Relaxed point defects in BeAl2O4 (Fd-3m)

Each is one defect in a periodic cell, named by the atoms that it adds and removes. Nearby atoms may have rearranged, and its site needn't be the most stable one. Unless it was free, the lattice is the bulk crystal's, which may come from another functional.

One interstitial Ag atom (AgAl32Be16O64, charge +1), loosely relaxed in r2SCAN:
113
Lattice="7.6916 -7.6916 0 7.6916 0 7.6916 0 -7.6916 7.6916" pbc="T T T"
Al 5.753 -5.777 0.027
Al 1.912 -1.932 0.026
O 5.729 -5.789 1.917
O 1.9 -1.96 1.917
Al 7.75 -9.58 2.004
O 7.705 -7.677 2.011
Al 5.799 -7.632 1.998
Al 3.836 -5.771 1.96
Al 1.92 -3.855 1.958
O 3.802 -3.887 1.988
Be 6.73 -4.821 2.887
Be 2.859 -0.969 2.912
O 5.744 -3.809 3.847
Al 5.804 -9.579 3.947
O 7.711 -9.573 3.908
O 5.81 -7.67 3.908
Al 7.695 -7.688 3.894
O 9.581 -7.661 3.909
O 7.73 -5.801 3.911
Al 9.604 -5.785 3.889
O 3.799 -5.725 3.857
O 1.964 -3.893 3.853
Al 3.841 -3.854 3.867
O 3.881 -1.962 3.879
Be 8.652 -10.563 4.843
Be 4.824 -6.729 4.835
Al 5.92 -3.847 5.634
Al 11.529 -9.537 5.714
O 5.754 -1.959 5.728
O 7.635 -11.595 5.84
Al 5.754 -11.547 5.797
O 5.724 -9.655 5.789
Al 3.833 -9.619 5.795
O 9.613 -9.582 5.783
O 3.786 -7.723 5.844
O 7.729 -7.657 5.775
Al 9.609 -7.69 5.788
O 11.494 -7.675 5.782
O 1.807 -5.856 5.756
O 5.837 -5.774 5.79
Al 7.732 -5.783 5.779
O 9.584 -5.81 5.764
O 7.72 -3.887 5.805
O 3.989 -3.759 5.775
Be 6.736 -8.679 6.733
Be 10.57 -4.812 6.766
Be 6.71 -0.964 6.762
Be 2.373 -5.145 6.999
Be 4.278 -4.192 7.249
O 11.319 -9.409 7.47
O 5.877 -4.087 7.467
O 7.65 -13.431 7.676
O 5.78 -11.583 7.685
Al 7.635 -11.539 7.719
O 7.704 -9.662 7.739
O 3.795 -9.592 7.681
Al 9.554 -9.584 7.673
O 1.954 -7.716 7.675
Al 3.831 -7.738 7.702
O 5.707 -7.681 7.735
O 9.603 -7.688 7.676
Al 11.504 -7.644 7.695
Al 5.918 -5.902 7.683
O 7.718 -5.755 7.675
O 3.808 -5.683 7.708
Al 7.726 -3.857 7.705
O 9.542 -11.545 7.765
O 13.411 -7.656 7.769
O 11.561 -5.792 7.762
O 9.583 -3.812 7.763
O 7.713 -1.973 7.769
Be 8.618 -14.449 8.736
Be 4.791 -10.591 8.68
Be 8.677 -6.736 8.674
Ag 12.449 -10.472 8.807
O 5.7 -5.813 9.548
O 7.696 -11.508 9.599
O 9.571 -9.677 9.577
Al 7.688 -9.612 9.628
O 3.868 -7.658 9.569
Al 5.76 -7.702 9.636
O 11.576 -7.655 9.605
O 7.71 -3.806 9.595
O 9.595 -13.482 9.68
Al 11.502 -13.528 9.724
Al 9.536 -11.571 9.705
O 5.795 -9.575 9.657
O 7.642 -7.73 9.658
O 9.645 -5.735 9.683
O 11.298 -11.783 9.867
O 13.712 -9.367 9.904
Be 10.588 -8.664 10.591
Be 6.714 -4.783 10.602
Al 5.768 -9.6 11.531
O 7.65 -9.58 11.506
O 5.792 -7.726 11.503
Al 7.681 -7.696 11.544
O 11.488 -13.48 11.583
O 9.593 -11.586 11.583
Al 11.5 -11.567 11.626
O 13.406 -11.499 11.605
O 11.574 -9.659 11.61
O 9.566 -7.661 11.592
O 7.705 -5.809 11.585
Al 9.6 -5.774 11.555
Be 12.47 -14.421 12.53
Be 8.668 -10.583 12.519
O 7.697 -7.675 13.437
Al 15.311 -13.488 13.46
O 13.468 -13.431 13.526
O 11.561 -11.504 13.473
O 9.639 -9.588 13.526
Al 9.578 -7.738 13.464

One interstitial Ag atom (AgAl32Be16O64, charge +3), loosely relaxed in r2SCAN:
113
Lattice="7.6916 -7.6916 0 7.6916 0 7.6916 0 -7.6916 7.6916" pbc="T T T"
O 7.62 -7.709 1.937
O 5.707 -5.809 1.881
Al 1.942 -3.854 1.918
O 3.805 -3.887 1.95
O 1.912 -1.969 1.871
Al 0.12 -1.813 1.921
Be 6.667 -4.828 2.893
Be 2.874 -0.98 2.864
O 7.637 -9.582 3.779
O 5.759 -7.751 3.776
Al 7.633 -7.685 3.839
O 3.794 -5.74 3.804
O 1.93 -3.884 3.79
Al 3.83 -3.861 3.824
O 3.864 -1.964 3.812
Al 5.766 -9.62 3.881
O 9.519 -7.662 3.852
O 7.668 -5.811 3.874
Al 9.549 -5.797 3.86
O 5.706 -3.815 3.873
Be 8.623 -10.583 4.776
Be 4.771 -6.737 4.796
Al 3.784 -1.86 5.594
O 5.723 -9.666 5.727
O 9.572 -9.55 5.723
Al 9.547 -7.657 5.721
O 11.439 -7.652 5.716
O 7.664 -7.649 5.715
O 1.884 -5.811 5.728
Al 7.632 -5.772 5.747
O 9.519 -5.788 5.726
O 3.86 -3.777 5.739
Al 5.741 -3.835 5.744
O 5.694 -1.959 5.714
O 7.656 -11.58 5.811
Al 5.769 -11.545 5.792
Al 3.84 -9.611 5.77
O 3.805 -7.733 5.798
Al 0.001 -5.79 5.791
O 5.76 -5.714 5.816
O 7.62 -3.872 5.774
Be 6.682 -8.643 6.707
Be 2.878 -4.847 6.683
Be 10.564 -4.799 6.731
Be 6.706 -0.955 6.708
O 11.341 -9.278 7.343
O 3.813 -9.579 7.645
Al 9.454 -9.512 7.574
O 9.573 -7.661 7.614
Al 11.476 -7.529 7.615
O 7.638 -5.715 7.645
Al 7.814 -3.857 7.567
Al 5.768 -13.452 7.697
O 7.66 -13.412 7.661
O 5.8 -11.579 7.656
Al 7.661 -11.537 7.687
O 9.65 -11.465 7.75
O 7.676 -9.654 7.718
Al 1.944 -9.606 7.669
O 1.957 -7.731 7.654
Al 3.842 -7.703 7.677
O 5.725 -7.662 7.732
O 13.386 -7.651 7.712
Al 5.766 -5.816 7.684
O 11.555 -5.747 7.719
O 5.854 -3.909 7.719
O 9.604 -3.808 7.725
O 7.735 -1.969 7.723
O 3.879 -5.799 7.764
Be 8.63 -14.428 8.633
Be 4.799 -10.583 8.646
Ag 11.696 -10.549 8.614
Be 8.624 -6.711 8.648
Be 6.181 -3.451 9.204
O 9.654 -9.689 9.525
O 11.55 -7.677 9.532
O 7.664 -3.774 9.529
O 7.686 -11.502 9.567
O 5.8 -9.593 9.642
Al 7.66 -9.623 9.601
O 3.875 -7.711 9.576
Al 5.77 -7.727 9.611
O 7.659 -7.746 9.646
Al 13.431 -7.68 9.587
O 5.717 -5.802 9.615
Al 11.522 -5.761 9.617
O 9.621 -5.727 9.64
O 9.585 -13.481 9.661
Al 9.474 -11.63 9.692
O 13.546 -9.653 9.667
Al 3.777 -5.924 9.662
O 11.389 -11.841 9.902
Be 10.573 -8.621 10.604
Be 6.63 -5.037 10.795
O 9.584 -11.599 11.543
Al 5.769 -9.632 11.515
O 7.662 -9.598 11.476
O 5.804 -7.74 11.494
Al 7.694 -7.728 11.548
Al 9.608 -5.773 11.531
O 11.45 -13.494 11.555
O 13.408 -11.551 11.558
O 11.57 -9.701 11.555
O 9.577 -7.663 11.567
O 7.724 -5.844 11.6
Al 11.467 -11.6 11.676
Be 12.507 -14.435 12.501
Be 8.633 -10.569 12.491
O 7.723 -7.672 13.43
O 13.494 -13.427 13.496
O 11.567 -11.511 13.464
O 9.648 -9.59 13.485
Al 9.608 -7.702 13.458

One interstitial Ag atom (AgAl32Be16O64, charge -1), loosely relaxed in r2SCAN:
113
Lattice="7.6916 -7.6916 0 7.6916 0 7.6916 0 -7.6916 7.6916" pbc="T T T"
Al 7.735 -9.536 1.894
Al 5.794 -7.649 1.917
Al 3.838 -5.761 1.95
O 5.699 -5.767 1.907
O 3.812 -3.865 1.949
Al 1.92 -3.831 1.943
O 1.914 -1.947 1.855
O 7.663 -7.646 1.963
Be 6.721 -4.741 2.903
Be 2.908 -0.926 2.866
Al 5.814 -9.599 3.812
O 7.695 -9.547 3.79
O 5.831 -7.71 3.797
Al 7.711 -7.649 3.832
O 3.814 -5.699 3.823
O 1.985 -3.87 3.832
Al 3.9 -3.774 3.777
O 5.797 -3.755 3.828
O 3.897 -1.858 3.822
O 9.588 -7.613 3.901
Al 1.93 -5.772 3.867
O 7.72 -5.767 3.925
Al 9.622 -5.708 3.933
Be 8.685 -10.563 4.833
Be 4.833 -6.731 4.796
O 4.127 -3.548 5.496
Al 5.816 -11.54 5.734
O 5.79 -9.665 5.694
Al 11.588 -9.506 5.73
O 3.927 -7.805 5.701
O 7.738 -7.633 5.732
O 1.813 -6.094 5.677
Al 5.848 -3.775 5.725
O 5.805 -1.858 5.731
O 7.69 -11.569 5.827
O 9.667 -9.536 5.824
Al 9.615 -7.669 5.771
O 11.505 -7.667 5.811
Al 7.681 -5.76 5.786
O 9.581 -5.779 5.77
O 5.809 -5.699 5.811
O 7.678 -3.865 5.814
Al 7.695 -13.504 5.859
Be 6.767 -8.634 6.728
Be 10.584 -4.8 6.734
Be 6.761 -0.926 6.719
Ag 2.914 -4.491 6.753
O 2.246 -7.981 7.377
Be 2.192 -6.446 7.388
O 5.747 -11.509 7.644
O 3.899 -9.699 7.619
O 5.797 -3.868 7.641
O 7.451 -13.269 7.709
O 7.663 -9.541 7.747
Al 9.575 -9.518 7.742
O 11.494 -9.536 7.651
Al 4.031 -7.889 7.658
O 5.827 -7.688 7.725
O 9.649 -7.674 7.669
Al 11.546 -7.67 7.702
O 13.416 -7.613 7.731
Al 5.769 -5.773 7.697
O 11.546 -5.78 7.74
O 7.653 -5.713 7.669
Al 13.38 -5.706 7.696
Al 7.685 -3.831 7.706
O 9.586 -3.835 7.732
O 7.773 -1.947 7.714
Al 7.589 -11.438 7.754
O 3.973 -6.091 7.82
O 9.315 -11.23 7.998
Be 4.828 -10.58 8.649
Be 12.49 -10.562 8.635
Be 8.647 -6.695 8.673
Be 8.56 -14.013 8.757
Al 11.462 -13.504 9.62
O 11.494 -11.568 9.628
Al 7.682 -9.551 9.639
O 13.53 -9.547 9.623
O 3.896 -7.705 9.593
Al 5.775 -7.649 9.637
O 11.586 -7.634 9.58
O 5.734 -5.784 9.586
O 7.742 -3.78 9.576
O 7.645 -11.427 9.674
Al 9.566 -11.439 9.726
O 5.805 -9.529 9.658
O 9.573 -9.542 9.655
O 7.65 -7.669 9.667
O 9.649 -5.713 9.669
O 9.613 -13.272 9.859
Be 10.593 -8.634 10.55
Be 6.743 -4.799 10.576
O 11.52 -13.412 11.516
Al 11.584 -11.54 11.502
O 13.465 -11.496 11.545
O 11.625 -9.665 11.53
Al 5.785 -9.562 11.534
O 7.661 -9.531 11.514
O 5.812 -7.676 11.507
Al 7.681 -7.65 11.542
O 9.595 -7.687 11.492
O 9.675 -11.511 11.568
O 7.735 -5.786 11.592
Be 12.514 -14.38 12.495
Be 8.67 -10.584 12.488
Al 9.664 -7.899 13.281
O 11.619 -11.531 13.392
O 9.701 -9.705 13.419
Al 11.606 -9.674 13.406
O 7.727 -7.705 13.422
O 13.493 -13.413 13.49
Al 9.673 -9.693 15.338

One interstitial Ag atom (AgAl32Be16O64, charge -3), loosely relaxed in r2SCAN:
113
Lattice="7.6916 -7.6916 0 7.6916 0 7.6916 0 -7.6916 7.6916" pbc="T T T"
O 5.683 -5.768 1.93
O 1.898 -1.957 1.888
Al 7.772 -9.56 1.977
O 7.694 -7.686 1.988
Al 5.798 -7.629 1.957
O 3.759 -3.889 1.963
Be 6.663 -4.819 2.892
Be 2.901 -0.941 2.905
O 7.692 -9.55 3.85
O 5.796 -7.691 3.846
O 3.755 -5.735 3.811
O 1.915 -3.889 3.81
O 5.684 -3.859 3.84
Al 5.697 -1.934 3.813
Al 5.796 -9.581 3.909
Al 7.707 -7.675 3.863
O 9.596 -7.646 3.892
O 7.712 -5.814 3.886
Al 3.79 -3.838 3.868
O 3.833 -1.975 3.883
Be 8.599 -10.573 4.819
Be 4.773 -6.731 4.807
O 5.783 -2.047 5.558
O 9.528 -9.57 5.716
O 7.712 -7.651 5.724
O 1.856 -5.806 5.733
Al 7.708 -5.79 5.748
O 9.597 -5.818 5.72
Al 5.797 -3.881 5.701
O 7.582 -11.57 5.817
O 5.683 -9.606 5.771
O 3.755 -7.728 5.802
Al 9.652 -7.692 5.766
O 11.522 -7.746 5.82
O 5.797 -5.771 5.766
O 7.693 -3.915 5.761
O 3.868 -3.837 5.752
Al 11.568 -9.667 5.972
Be 6.663 -8.644 6.718
Be 2.786 -4.816 6.723
Be 10.594 -4.831 6.708
Be 6.405 -1.161 6.929
O 5.986 -4.018 7.518
O 9.38 -11.608 7.626
O 3.761 -9.575 7.649
Al 9.435 -9.498 7.576
O 12.731 -9.506 7.577
O 1.915 -7.728 7.648
O 9.529 -7.64 7.644
O 7.692 -5.775 7.623
Al 7.773 -3.903 7.634
O 7.582 -13.411 7.659
O 5.725 -11.556 7.67
Al 7.612 -11.549 7.679
O 7.619 -9.648 7.723
Al 11.569 -7.898 7.74
Al 3.79 -7.67 7.699
O 5.683 -7.696 7.681
O 3.868 -5.786 7.701
Al 5.796 -5.835 7.655
O 11.527 -5.81 7.742
Al 13.391 -5.734 7.697
O 9.59 -3.814 7.723
Al 9.584 -1.914 7.68
O 13.474 -7.479 7.815
O 7.719 -1.992 7.757
Be 13.277 -10.576 8.649
Be 8.599 -6.744 8.647
Be 8.6 -14.41 8.656
Be 4.731 -10.577 8.652
Ag 11.175 -10.573 8.654
O 5.783 -5.982 9.49
O 7.717 -3.78 9.545
Al 11.569 -13.257 9.563
O 7.619 -11.506 9.581
O 5.725 -9.598 9.634
Al 7.612 -9.604 9.624
O 3.835 -7.653 9.562
Al 5.7 -7.728 9.605
O 7.582 -7.742 9.646
O 11.561 -7.676 9.602
Al 11.481 -5.792 9.605
Al 9.582 -3.857 9.624
O 9.528 -13.515 9.66
Al 9.436 -11.657 9.725
O 12.728 -11.645 9.723
O 9.38 -9.545 9.681
O 9.606 -5.735 9.656
O 13.677 -9.446 9.784
Be 6.399 -4.605 10.369
Be 10.477 -8.647 10.581
Al 11.564 -11.488 11.332
Al 9.651 -13.463 11.538
O 11.522 -13.409 11.483
O 7.581 -9.584 11.486
O 5.743 -7.741 11.489
Al 7.628 -7.685 11.545
Al 9.542 -5.775 11.542
O 9.528 -11.585 11.587
O 11.559 -9.626 11.552
O 9.548 -7.657 11.572
O 7.71 -5.834 11.601
O 13.473 -11.416 11.743
Be 12.497 -14.423 12.496
Be 8.599 -10.582 12.484
O 11.526 -11.487 13.42
Al 11.481 -9.625 13.436
O 7.708 -7.631 13.399
Al 15.319 -13.469 13.451
O 13.434 -13.414 13.505
Al 13.391 -11.531 13.49
O 9.606 -9.574 13.494
Al 9.542 -7.688 13.454

One interstitial Ag atom (AgAl32Be16O64, charge -2, atomic moments summing to 0.7 μB), loosely relaxed in r2SCAN:
113
Lattice="7.6916 -7.6916 0 7.6916 0 7.6916 0 -7.6916 7.6916" pbc="T T T"
O 1.916 -1.92 1.843
Al 7.734 -9.53 1.896
Al 5.762 -7.647 1.93
O 5.691 -5.759 1.907
Al 3.833 -5.743 1.94
Al 1.923 -3.801 1.928
O 3.808 -3.849 1.947
O 7.605 -7.652 2.023
Be 6.717 -4.725 2.909
Be 2.924 -0.922 2.861
Al 5.811 -9.599 3.817
O 7.69 -9.541 3.794
O 5.818 -7.703 3.809
O 3.795 -5.69 3.799
O 1.967 -3.854 3.801
Al 3.877 -3.781 3.799
O 5.785 -3.765 3.842
O 3.89 -1.868 3.831
Al 7.696 -7.648 3.866
O 9.58 -7.603 3.91
O 7.721 -5.76 3.936
Al 9.623 -5.701 3.936
Be 8.689 -10.581 4.839
Be 4.821 -6.708 4.809
O 1.69 -6.104 5.52
O 4.096 -3.555 5.531
Al 5.81 -11.53 5.742
O 5.788 -9.661 5.694
Al 11.578 -9.518 5.742
O 3.949 -7.783 5.675
O 7.744 -7.622 5.743
O 5.796 -1.869 5.737
O 7.669 -11.563 5.807
O 9.666 -9.534 5.818
Al 9.618 -7.669 5.772
O 11.505 -7.672 5.813
O 9.587 -5.769 5.775
O 5.832 -5.69 5.832
Al 7.689 -5.742 5.793
Al 5.828 -3.783 5.75
O 7.681 -3.848 5.818
Be 6.782 -8.64 6.741
Be 10.587 -4.788 6.731
Ag 2.931 -4.737 6.707
Be 6.764 -0.924 6.702
O 2.299 -7.974 7.32
O 5.751 -11.501 7.645
O 3.915 -9.67 7.617
Al 4.068 -7.833 7.623
Be 2.002 -6.553 7.573
O 7.446 -13.264 7.692
Al 7.623 -11.454 7.73
O 7.68 -9.56 7.736
Al 9.594 -9.542 7.726
O 11.502 -9.534 7.654
O 5.875 -7.706 7.724
O 9.653 -7.681 7.666
Al 11.546 -7.668 7.7
O 13.409 -7.603 7.739
Al 5.835 -5.754 7.743
O 11.542 -5.768 7.733
O 7.688 -5.697 7.675
Al 13.38 -5.699 7.697
O 5.83 -3.852 7.66
Al 7.702 -3.798 7.704
O 9.603 -3.807 7.718
O 7.786 -1.919 7.713
O 4.129 -6.09 7.935
O 9.354 -11.251 7.965
Be 4.839 -10.562 8.637
Be 12.485 -10.579 8.634
Be 8.653 -6.701 8.668
Be 8.441 -14.11 8.882
Al 11.491 -13.502 9.649
O 11.512 -11.562 9.649
Al 7.692 -9.57 9.625
O 9.583 -9.56 9.639
O 13.527 -9.54 9.629
O 3.905 -7.717 9.619
Al 5.779 -7.655 9.634
O 11.576 -7.623 9.576
O 5.791 -5.781 9.636
O 9.644 -5.698 9.636
O 7.753 -3.755 9.567
Al 9.588 -11.454 9.696
O 7.655 -11.445 9.664
O 5.817 -9.539 9.66
O 7.661 -7.69 9.657
O 9.623 -13.265 9.869
Be 10.579 -8.64 10.535
Be 6.738 -4.822 10.583
O 9.594 -7.704 11.442
O 11.527 -13.413 11.53
Al 11.578 -11.531 11.509
O 11.626 -9.662 11.532
Al 5.78 -9.572 11.538
O 7.657 -9.54 11.501
O 5.809 -7.693 11.507
Al 7.682 -7.657 11.536
O 7.687 -5.782 11.535
Al 9.58 -5.755 11.496
O 9.674 -11.504 11.567
O 13.457 -11.486 11.555
Be 12.515 -14.383 12.493
Be 8.682 -10.567 12.48
Al 9.693 -7.85 13.241
O 11.614 -11.516 13.397
O 9.703 -9.679 13.403
Al 11.605 -9.653 13.408
O 7.695 -7.72 13.411
Al 15.352 -13.504 13.514
O 13.476 -13.413 13.483
Al 9.686 -9.664 15.328

One interstitial Ag atom (AgAl32Be16O64, atomic moments summing to 0.7 μB), loosely relaxed in r2SCAN:
113
Lattice="7.6916 -7.6916 0 7.6916 0 7.6916 0 -7.6916 7.6916" pbc="T T T"
Al 5.779 -7.662 1.921
Al 3.841 -5.761 1.94
O 5.716 -5.776 1.897
O 3.817 -3.866 1.938
Al 1.919 -3.838 1.936
Al 0.036 -1.871 1.901
O 1.91 -1.948 1.863
O 7.67 -7.653 1.956
Be 6.722 -4.744 2.902
Be 2.912 -0.932 2.871
Al 5.805 -9.601 3.824
O 7.687 -9.549 3.791
O 5.826 -7.712 3.8
Al 7.705 -7.661 3.846
O 3.817 -5.701 3.825
O 1.989 -3.87 3.832
Al 3.911 -3.77 3.758
O 5.81 -3.756 3.817
O 3.906 -1.855 3.812
O 9.586 -7.62 3.893
Al 1.939 -5.766 3.868
O 7.728 -5.776 3.909
Al 9.622 -5.728 3.909
Be 8.686 -10.556 4.824
Be 4.826 -6.727 4.8
O 4.156 -3.539 5.466
Al 5.804 -11.536 5.745
O 5.775 -9.66 5.707
Al 11.597 -9.5 5.72
O 3.883 -7.79 5.744
O 7.735 -7.635 5.731
O 1.805 -6.051 5.727
Al 5.867 -3.771 5.715
O 5.814 -1.856 5.723
O 7.684 -11.571 5.827
O 9.671 -9.539 5.819
Al 9.617 -7.668 5.771
O 11.51 -7.669 5.807
Al 7.685 -5.761 5.784
O 9.58 -5.783 5.758
O 5.8 -5.701 5.81
O 7.687 -3.866 5.809
Be 6.761 -8.631 6.729
Be 10.583 -4.805 6.734
Ag 2.933 -4.419 6.731
Be 6.755 -0.932 6.716
Be 2.253 -6.348 7.364
O 2.155 -7.897 7.472
O 3.872 -9.678 7.629
O 11.499 -9.539 7.648
O 5.794 -3.871 7.638
O 7.539 -13.328 7.692
O 5.77 -11.535 7.651
Al 7.603 -11.446 7.745
O 7.671 -9.552 7.739
Al 9.579 -9.523 7.738
Al 4.003 -7.878 7.685
O 5.801 -7.672 7.721
O 9.652 -7.678 7.665
Al 11.546 -7.668 7.699
O 13.424 -7.62 7.732
Al 5.763 -5.768 7.689
O 11.56 -5.784 7.737
O 7.65 -5.715 7.665
Al 13.409 -5.728 7.694
Al 7.689 -3.837 7.706
O 9.585 -3.83 7.732
O 7.764 -1.948 7.718
O 3.908 -6.059 7.828
O 9.334 -11.263 7.981
Be 12.496 -10.555 8.635
Be 4.83 -10.582 8.651
Be 8.651 -6.697 8.668
Be 8.481 -14.105 8.84
O 11.492 -11.572 9.636
Al 7.691 -9.563 9.627
O 9.58 -9.551 9.648
O 5.815 -9.534 9.649
O 13.528 -9.55 9.633
O 3.897 -7.694 9.593
Al 5.785 -7.656 9.626
O 11.586 -7.635 9.582
O 5.731 -5.784 9.58
O 7.737 -3.787 9.58
Al 11.518 -13.492 9.654
O 7.66 -11.45 9.659
Al 9.573 -11.446 9.715
O 7.656 -7.677 9.662
O 9.653 -5.716 9.669
O 9.628 -13.327 9.78
Be 10.59 -8.63 10.557
Be 6.746 -4.792 10.573
O 11.517 -13.414 11.516
O 9.668 -11.534 11.548
Al 11.575 -11.535 11.517
O 11.613 -9.659 11.543
Al 5.791 -9.563 11.528
O 7.67 -9.534 11.503
O 5.82 -7.675 11.498
Al 7.691 -7.655 11.533
O 9.597 -7.67 11.518
O 13.458 -11.496 11.553
O 7.741 -5.784 11.59
Be 12.512 -14.39 12.498
Be 8.668 -10.583 12.488
Al 9.635 -7.876 13.315
O 11.611 -11.523 13.401
O 9.689 -9.677 13.445
Al 11.591 -9.664 13.418
O 7.727 -7.692 13.422
Al 15.359 -13.49 13.494
O 13.496 -13.415 13.492
Al 9.656 -9.68 15.354

One interstitial Ag atom (AgAl32Be16O64, charge +2, atomic moments summing to 1 μB), loosely relaxed in r2SCAN:
113
Lattice="7.6916 -7.6916 0 7.6916 0 7.6916 0 -7.6916 7.6916" pbc="T T T"
Al 5.768 -5.766 0.003
O 7.632 -7.703 1.94
O 5.705 -5.813 1.879
Al 1.942 -3.854 1.92
O 1.919 -1.967 1.874
Al 0.13 -1.806 1.931
O 3.805 -3.891 1.955
Be 6.679 -4.822 2.886
Be 2.877 -0.969 2.874
O 7.652 -9.578 3.792
O 5.762 -7.749 3.781
Al 7.638 -7.682 3.842
O 3.792 -5.741 3.806
O 1.933 -3.888 3.791
Al 3.83 -3.86 3.836
O 3.864 -1.961 3.824
Al 5.768 -1.938 3.83
Al 5.775 -9.62 3.877
O 9.521 -7.662 3.854
O 7.668 -5.812 3.875
Al 9.554 -5.792 3.853
O 5.705 -3.815 3.877
Be 8.621 -10.575 4.783
Be 4.776 -6.733 4.797
Al 3.774 -1.845 5.617
O 5.721 -9.667 5.724
O 9.557 -9.556 5.719
Al 9.551 -7.666 5.729
O 7.663 -7.65 5.714
O 11.438 -7.642 5.706
O 1.88 -5.811 5.73
Al 7.638 -5.777 5.745
O 9.521 -5.791 5.725
O 3.861 -3.776 5.745
O 5.693 -1.958 5.723
O 7.646 -11.585 5.802
Al 5.767 -11.548 5.789
O 3.806 -7.731 5.796
O 5.763 -5.719 5.813
O 7.632 -3.876 5.767
Al 5.745 -3.835 5.751
Be 6.693 -8.65 6.714
Be 2.863 -4.822 6.709
Be 10.569 -4.81 6.724
Be 6.701 -0.955 6.71
O 11.291 -9.28 7.343
O 3.814 -9.579 7.643
Al 9.47 -9.529 7.593
O 9.557 -7.655 7.619
Al 11.466 -7.554 7.6
O 7.652 -5.728 7.642
Al 7.822 -3.867 7.562
O 7.65 -13.423 7.655
O 5.797 -11.58 7.656
Al 7.671 -11.54 7.686
O 9.592 -11.475 7.74
O 7.669 -9.651 7.715
Al 1.948 -9.606 7.67
O 1.957 -7.731 7.653
Al 3.84 -7.697 7.677
O 5.721 -7.662 7.732
O 13.384 -7.659 7.712
Al 5.775 -5.816 7.685
O 11.555 -5.76 7.717
O 5.92 -3.931 7.689
O 9.611 -3.811 7.723
O 7.746 -1.97 7.725
O 3.883 -5.796 7.764
Be 8.628 -14.42 8.641
Be 4.803 -10.584 8.649
Ag 11.807 -10.544 8.606
Be 8.622 -6.719 8.639
Be 6.197 -3.43 9.185
O 9.593 -9.676 9.539
O 11.552 -7.681 9.531
O 7.674 -3.779 9.534
O 7.678 -11.507 9.572
O 5.797 -9.592 9.644
Al 7.671 -9.621 9.605
O 3.875 -7.7 9.577
Al 5.767 -7.726 9.613
O 7.646 -7.738 9.649
Al 13.437 -7.687 9.588
O 5.714 -5.796 9.612
Al 11.522 -5.771 9.617
O 9.624 -5.726 9.644
Al 11.461 -13.592 9.675
O 9.573 -13.485 9.657
Al 9.49 -11.611 9.674
O 13.611 -9.626 9.685
O 11.34 -11.84 9.903
Be 10.555 -8.645 10.578
Be 6.626 -5.03 10.786
O 9.573 -11.595 11.548
O 7.651 -9.592 11.487
O 5.799 -7.739 11.493
Al 7.688 -7.726 11.546
Al 9.604 -5.777 11.534
O 11.448 -13.502 11.564
O 13.405 -11.548 11.551
O 11.574 -9.701 11.552
O 9.573 -7.665 11.567
O 7.717 -5.843 11.597
Al 11.461 -11.612 11.655
Be 12.466 -14.432 12.496
Be 8.629 -10.578 12.484
O 7.72 -7.673 13.429
Al 15.379 -13.481 13.48
O 13.49 -13.428 13.495
O 11.566 -11.513 13.455
O 9.649 -9.588 13.486
Al 11.531 -9.612 13.453
Al 9.607 -7.7 13.456
